Crystal record: Cd3AlGa2Bi3Te3 (Cm)

This crystal was derived from CdAlBiTe (R3m; itself a constructed crystal) by replacing 66.7% of the Al by Ga in an ordered pattern.

How was it computed?
r2SCAN: meta-GGA DFT, gave the structure
PBEsol: plane-wave DFT, relaxed for itself
SevenNet-l3i5: machine-learned potential, relaxed for itself

Computing times, on virtual CPUs of a shared AMD EPYC server
Method | k-points | One run
r2SCAN | 5×5×4 | 3.6 min on 2 CPUs
PBEsol | 5×5×4 | 4.7 min on 1 CPU
r2SCAN+SOC | 5×5×4 | 6.2 min on 6 CPUs
HSE06 | 5×5×4 | 2.7 min on 8 CPUs
HISS | 5×5×4 | 2.8 min on 8 CPUs
SevenNet-l3i5 | n/a | under 1 s on 1 CPU
One run is the wall time to compute the 12-atom cell from scratch, at fixed geometry with those k-points, plus any analysis of its bands, orbitals and charges, which differs between methods.

Where are the atoms?
{"space_group": "Cm (No. 8)", "abc_angstrom": [7.866, 13.623, 7.969], "angles": [90, 109.22, 90], "sites": [["Al", "2a", 0.8349, 0, 0.5048], ["Ga", "4b", 0.3317, 0.1667, 0.4951], ["Cd", "4b", 0.332, 0.3321, 0.0004], ["Cd", "2a", 0.3364, 0, 0.0006], ["Te", "2a", 0.9528, 0, 0.8577], ["Te", "4b", 0.4507, 0.1667, 0.8526], ["Bi", "4b", 0.4603, 0.3338, 0.3821], ["Bi", "2a", 0.4617, 0, 0.3823]]}

What does the calculation predict?
Property | r2SCAN | PBEsol | SevenNet-l3i5
Formation energy (eV/atom) | −0.272 | −0.142 | −0.207
Volume per atom (Å³) | 33.60 | 32.92 | 34.99
Bulk modulus (GPa) | 41 | 41 | 35
Shear modulus (GPa) | 19 | 18 | 11
Debye temperature from elasticity (K) | 181 | 175 | 142

It has no band gap in r2SCAN. It has none in HSE06 either.

What is known of its stability?
At 0 K, PBEsol finds no imaginary vibration at the zone centre.